Relaxed surfaces of PCl4Br (P4/nmm)

Miller indices refer to the conventional cell with roughly a = 8.2 Å, c = 5.1 Å. A slab's termination, or an adsorbate's site, needn't be the most stable one. Unless it was free, the lattice is the bulk crystal's, which may come from another functional.

A (001) slab (4 Br, 16 Cl and 4 P atoms), relaxed in r2SCAN+rVV10:
24
Lattice="8.0333 0 0 0 8.0333 0 0 0 25.4133" pbc="T T F"
Br 6.025 6.025 7.14
Cl 6.025 0.401 8.946
Cl 6.025 3.615 8.946
Cl 0.401 6.025 8.946
Cl 3.615 6.025 8.946
P 6.025 2.008 10.104
P 2.008 6.025 10.104
Cl 4.428 2.008 11.28
Cl 7.622 2.008 11.28
Cl 2.008 4.428 11.28
Cl 2.008 7.622 11.28
Br 6.025 6.025 12.106
Br 2.008 2.008 13.308
Cl 6.025 0.411 14.133
Cl 6.025 3.606 14.133
Cl 0.411 6.025 14.133
Cl 3.606 6.025 14.133
P 6.025 2.008 15.309
P 2.008 6.025 15.309
Cl 4.418 2.008 16.468
Cl 7.632 2.008 16.468
Cl 2.008 4.418 16.468
Cl 2.008 7.632 16.468
Br 2.008 2.008 18.273

A (102) slab (10 Br, 40 Cl and 10 P atoms), relaxed in r2SCAN+rVV10:
60
Lattice="8.0333 0 0 0 16.8693 0 0 0 30.987" pbc="T T F"
Br 6.025 12.665 7.171
Cl 0.36 13.302 8.771
Cl 3.656 13.302 8.771
Cl 6.025 10.642 9.284
Br 6.025 4.466 9.577
P 2.008 13.52 9.86
Cl 6.025 7.487 10.218
Cl 2.008 15.33 10.71
P 6.025 9.38 10.825
Cl 0.393 5.098 11.301
Cl 3.624 5.098 11.301
Cl 2.008 12.193 11.338
Cl 6.025 2.587 11.897
Cl 4.419 9.671 11.963
Cl 7.63 9.671 11.963
Br 6.025 13.421 11.951
P 2.008 5.407 12.411
Cl 6.025 16.349 12.838
Cl 2.008 7.268 13.115
P 6.025 1.369 13.464
Cl 2.008 4.144 13.942
Cl 0.406 14.027 13.913
Cl 3.611 14.027 13.913
Br 2.008 10.261 13.962
Cl 6.025 11.643 14.424
Br 6.025 5.519 14.456
Cl 4.418 1.682 14.59
Cl 7.632 1.682 14.59
P 2.008 14.304 15.036
Cl 6.025 8.532 15.277
Cl 2.008 16.174 15.71
P 6.025 10.402 15.951
Cl 0.401 6.155 16.397
Cl 3.616 6.155 16.397
Br 2.008 2.318 16.531
Cl 2.008 13.063 16.563
Cl 6.025 3.693 17.045
Br 6.025 14.445 17.025
Cl 4.422 10.679 17.074
Cl 7.627 10.679 17.074
P 2.008 6.468 17.523
Cl 6.025 0.568 17.872
Cl 2.008 8.357 18.149
P 6.025 2.43 18.576
Br 2.008 11.285 19.036
Cl 0.403 15.036 19.024
Cl 3.614 15.036 19.024
Cl 2.008 5.249 19.09
Cl 6.025 12.513 19.65
Cl 4.41 2.739 19.686
Cl 7.64 2.739 19.686
P 2.008 15.326 20.162
Cl 6.025 9.376 20.277
Cl 2.008 0.35 20.769
P 6.025 11.186 21.127
Br 2.008 3.371 21.41
Cl 2.008 14.064 21.703
Cl 4.377 11.405 22.216
Cl 7.673 11.405 22.216
Br 2.008 12.041 23.816

A (201) slab (8 Br, 32 Cl and 8 P atoms), relaxed in r2SCAN+rVV10:
48
Lattice="8.0333 0 0 0 13.0497 0 0 0 27.3392" pbc="T T F"
Cl 6.025 2.948 6.804
Br 6.025 6.624 7.165
Cl 0.388 8.199 8.093
Cl 3.629 8.199 8.093
Cl 2.008 10.986 8.108
P 6.025 2.918 8.78
P 2.008 9.107 8.771
Cl 6.025 1.009 9.33
Cl 4.398 3.817 9.462
Cl 7.652 3.817 9.462
Cl 6.025 6.911 10.141
Br 6.025 10.944 10.142
Cl 2.008 9.192 10.744
Br 2.008 5.232 10.764
Cl 0.407 12.447 11.364
Cl 3.61 12.447 11.364
Cl 2.008 2.21 11.502
P 2.008 0.311 12.086
P 6.025 6.871 12.118
Cl 6.025 4.975 12.676
Cl 4.425 7.79 12.825
Cl 7.625 7.79 12.825
Cl 6.025 10.996 13.283
Br 6.025 1.823 13.385
Br 2.008 9.441 13.955
Cl 2.008 0.267 14.057
Cl 0.408 3.473 14.514
Cl 3.609 3.473 14.514
Cl 2.008 6.289 14.663
P 2.008 4.393 15.221
P 6.025 10.953 15.253
Cl 6.025 9.054 15.837
Cl 4.423 11.866 15.975
Cl 7.627 11.866 15.975
Cl 6.025 2.072 16.595
Br 6.025 6.032 16.576
Br 2.008 0.319 17.198
Cl 2.008 4.353 17.198
Cl 0.381 7.447 17.878
Cl 3.636 7.447 17.878
Cl 2.008 10.255 18.009
P 6.025 2.157 18.569
P 2.008 8.346 18.559
Cl 6.025 0.278 19.231
Cl 4.404 3.065 19.246
Cl 7.646 3.065 19.246
Br 2.008 4.64 20.174
Cl 2.008 8.315 20.536

A (100) slab (4 Br, 16 Cl and 4 P atoms), relaxed in r2SCAN+rVV10:
24
Lattice="5.142 0 0 0 8.0333 0 0 0 29.1445" pbc="T T F"
Cl 0.804 6.025 6.854
Cl 3.746 4.399 8.531
P 4.876 6.025 8.531
Cl 3.746 7.651 8.531
Br 1.817 2.008 8.725
Cl 0.984 6.025 10.053
Cl 3.848 2.008 10.999
Br 3.086 6.025 12.371
Cl 1.072 0.409 12.532
Cl 1.072 3.607 12.532
P 5.058 2.008 12.556
Cl 3.957 2.008 14.199
Cl 1.185 6.025 14.946
Cl 4.07 4.426 16.613
P 0.084 6.025 16.588
Cl 4.07 7.624 16.613
Br 2.056 2.008 16.773
Cl 1.294 6.025 18.145
Cl 4.158 2.008 19.092
Br 3.325 6.025 20.419
Cl 1.396 0.383 20.613
P 0.266 2.008 20.614
Cl 1.396 3.634 20.613
Cl 4.338 2.008 22.291

A (101) slab (6 Br, 24 Cl and 6 P atoms), relaxed in r2SCAN+rVV10:
36
Lattice="8.0333 0 0 0 9.538 0 0 0 30.0931" pbc="T T F"
Br 6.025 6.125 7.066
Cl 0.368 7.217 8.429
Cl 3.649 7.217 8.429
P 2.008 7.759 9.405
Cl 6.025 4.806 9.641
Cl 2.008 0.199 9.652
Cl 2.008 6.935 11.212
Cl 6.025 2.013 11.37
Br 6.025 8.398 11.373
P 6.025 4.003 11.471
Cl 4.416 4.588 12.488
Cl 7.633 4.588 12.488
Cl 0.403 9.535 13.071
Cl 3.614 9.535 13.071
P 2.008 0.583 14.069
Cl 2.008 2.567 14.194
Br 2.008 5.715 14.201
Cl 6.025 7.293 14.212
Br 6.025 1.38 15.892
Cl 6.025 4.528 15.899
Cl 2.008 9.34 15.881
P 6.025 6.512 16.025
Cl 4.419 7.098 17.022
Cl 7.631 7.098 17.022
Cl 0.4 2.507 17.606
Cl 3.617 2.507 17.606
P 2.008 3.091 18.622
Cl 2.008 5.082 18.724
Br 2.008 8.235 18.72
Cl 6.025 0.159 18.881
Cl 6.025 6.896 20.441
Cl 2.008 2.288 20.452
P 6.025 8.874 20.688
Cl 4.385 9.415 21.664
Cl 7.665 9.415 21.664
Br 2.008 0.97 23.028

A (111) slab (6 Br, 24 Cl and 6 P atoms), relaxed in r2SCAN+rVV10:
36
Lattice="9.538 0 0 2.7721 9.1263 0 0 0 24.7569" pbc="T T F"
Cl 7.697 3.551 6.901
Cl 5.635 6.332 6.901
Br 4.02 2.98 8.178
Cl 2.958 0.029 8.378
Cl 0.887 2.821 8.378
P 8.456 2.713 8.527
P 5.053 7.303 8.527
Cl 7.819 0.833 8.636
Cl 3.069 7.239 8.636
Br 9.66 7.161 9.117
Cl 7.833 3.69 10.121
Cl 5.807 6.422 10.121
Cl 4.968 1.537 10.764
Cl 2.914 4.307 10.764
Br 1.278 0.948 11.998
Cl 7.662 0.728 12.275
Cl 2.924 7.12 12.275
P 5.695 0.667 12.378
P 2.293 5.255 12.378
Cl 9.863 5.193 12.482
Cl 7.836 7.928 12.482
Br 6.709 4.974 12.759
Cl 5.073 1.615 13.993
Cl 3.02 4.385 13.993
Cl 9.693 2.231 14.635
Cl 4.952 8.626 14.635
Br 10.638 7.887 15.64
Cl 9.707 5.089 16.12
Cl 7.69 7.809 16.12
P 9.07 3.209 16.23
P 5.706 7.745 16.23
Cl 7.1 3.1 16.379
Cl 5.03 5.893 16.379
Br 3.968 2.942 16.579
Cl 9.829 2.37 17.856
Cl 5.125 8.716 17.856

A (301) slab (10 Br, 40 Cl and 10 P atoms), relaxed in r2SCAN+rVV10:
60
Lattice="8.0333 0 0 0 17.3924 0 0 0 29.9054" pbc="T T F"
Br 6.025 16.345 6.951
Cl 2.008 3.398 7.119
Cl 0.37 0.63 7.512
Cl 3.646 0.63 7.512
P 2.008 1.628 8.025
Br 6.025 3.286 9.409
Cl 2.008 7.872 9.613
Cl 6.025 16.772 9.841
Cl 2.008 1.958 9.982
Cl 0.387 5.138 10.086
Cl 3.63 5.138 10.086
P 2.008 6.148 10.603
P 6.025 17.14 11.799
Br 6.025 7.868 12.011
Cl 2.008 12.493 12.047
Cl 4.42 0.794 12.321
Cl 7.63 0.794 12.321
Cl 6.025 4.018 12.302
Cl 2.008 6.555 12.531
Cl 0.389 9.769 12.594
Cl 3.627 9.769 12.594
Cl 6.025 15.413 12.791
Br 2.008 2.651 13.122
P 2.008 10.795 13.09
P 6.025 4.408 14.238
Br 6.025 12.614 14.387
Cl 2.008 17.266 14.686
Cl 4.424 5.448 14.759
Cl 7.626 5.448 14.759
Cl 6.025 8.679 14.895
Cl 2.008 11.264 15.01
Cl 0.408 14.495 15.146
Cl 3.609 14.495 15.146
Cl 6.025 2.677 15.219
Br 2.008 7.329 15.518
P 2.008 15.536 15.667
P 6.025 9.148 16.816
Br 6.025 17.292 16.783
Cl 2.008 4.53 17.115
Cl 4.406 10.174 17.311
Cl 7.644 10.174 17.311
Cl 6.025 13.388 17.374
Cl 0.403 1.757 17.584
Cl 3.614 1.757 17.584
Cl 2.008 15.925 17.604
Cl 6.025 7.451 17.859
Br 2.008 12.075 17.894
P 2.008 2.803 18.106
P 6.025 13.795 19.303
Cl 4.403 14.805 19.82
Cl 7.647 14.805 19.82
Cl 6.025 0.592 19.924
Cl 2.008 3.171 20.065
Cl 6.025 12.072 20.292
Br 2.008 16.657 20.497
P 6.025 0.923 21.881
Cl 4.387 1.92 22.393
Cl 7.663 1.92 22.393
Cl 6.025 16.545 22.786
Br 2.008 3.598 22.954

A (211) slab (8 Br, 32 Cl and 8 P atoms), relaxed in r2SCAN+rVV10:
48
Lattice="9.538 0 0 3.9938 11.8134 0 0 0 26.7049" pbc="T T F"
Cl 12.026 10.399 7.043
Cl 8.367 1.687 7.614
Cl 9.664 7.708 7.554
Br 8.252 11.14 8.057
Cl 5.305 11.499 8.147
P 12.878 11.699 8.265
P 9.083 7.406 9.426
Cl 7.1 7.559 9.566
Cl 4.97 1.728 9.85
Cl 9.698 5.586 9.923
Br 4.218 7.868 10.034
Cl 12.121 11.447 10.066
Cl 5.009 4.917 10.561
Cl 9.928 8.737 10.604
Br 1.167 2.667 10.775
Cl 7.09 10.873 10.922
Cl 7.595 3.041 11.108
P 5.614 3.107 11.117
Cl 2.081 4.967 12.693
P 6.432 10.464 12.734
Br 10.79 11.014 12.746
Cl 4.465 10.546 12.779
Cl 4.959 2.74 12.944
Cl 7.052 8.653 13.213
Cl 11.695 8.112 13.492
Cl 9.795 2.211 13.761
Cl 4.745 6.219 13.926
Br 7.958 5.751 13.959
P 2.778 6.3 13.971
Cl 7.129 11.798 14.012
P 9.139 1.844 15.588
Cl 7.158 1.91 15.597
Cl 2.12 5.891 15.783
Br 4.049 2.284 15.93
Cl 0.207 0.034 16.144
Cl 8.82 8.028 16.101
Cl 6.627 5.318 16.639
Br 4.992 8.896 16.671
Cl 9.049 11.178 16.782
Cl 9.784 3.223 16.855
Cl 11.648 9.206 17.139
P 9.664 9.358 17.279
P 5.869 5.066 18.44
Cl 3.904 5.266 18.558
Br 10.495 5.625 18.648
Cl 6.387 3.264 19.09
Cl 9.083 9.057 19.15
Cl 6.721 6.365 19.661

A (221) slab (10 Br, 40 Cl and 10 P atoms), relaxed in r2SCAN+rVV10:
60
Lattice="11.3608 0 0 5.6804 11.7485 0 0 0 26.9415" pbc="T T F"
Cl 3.952 1.13 6.917
Cl 7.409 1.13 6.917
Br 11.361 5.477 7.927
Cl 1.658 3.115 8.099
Cl 9.703 3.115 8.099
P 2.811 1.534 8.501
P 8.55 1.534 8.501
Cl 7.434 11.656 8.884
Cl 15.287 11.656 8.884
Cl 3.903 5.826 9.339
Cl 7.458 5.826 9.339
Br 5.68 9.209 9.568
Cl 3.978 2.03 10.016
Cl 7.383 2.03 10.016
Br 11.361 10.344 10.191
Cl 9.673 7.871 10.489
Cl 13.048 7.871 10.489
P 8.568 6.287 10.909
P 14.154 6.287 10.909
Cl 9.651 4.704 11.367
Cl 13.07 4.704 11.367
Cl 7.402 10.279 11.937
Cl 15.319 10.279 11.937
Br 11.361 2.117 11.965
Br 5.68 3.172 12.366
Cl 3.972 6.719 12.432
Cl 7.389 6.719 12.432
Cl 3.983 0.57 13.047
Cl 7.378 0.57 13.047
P 8.542 10.757 13.471
P 14.179 10.757 13.471
Cl 9.663 9.195 13.894
Cl 13.058 9.195 13.894
Cl 1.709 3.046 14.509
Cl 9.652 3.046 14.509
Br 11.361 6.593 14.575
Br 5.68 7.648 14.977
Cl 7.402 11.234 15.005
Cl 15.319 11.234 15.005
Cl 3.971 5.061 15.574
Cl 7.39 5.061 15.574
P 2.887 3.477 16.032
P 8.474 3.477 16.032
Cl 3.993 1.894 16.453
Cl 7.368 1.894 16.453
Br 11.361 11.169 16.751
Cl 9.658 7.735 16.926
Cl 13.063 7.735 16.926
Br 11.361 0.556 17.374
Cl 9.583 3.939 17.602
Cl 13.138 3.939 17.602
Cl 7.434 9.857 18.058
Cl 15.287 9.857 18.058
P 8.491 8.231 18.441
P 14.23 8.231 18.441
Cl 4.022 6.65 18.842
Cl 7.339 6.65 18.842
Br 5.68 4.288 19.015
Cl 9.632 8.635 20.025
Cl 13.089 8.635 20.025
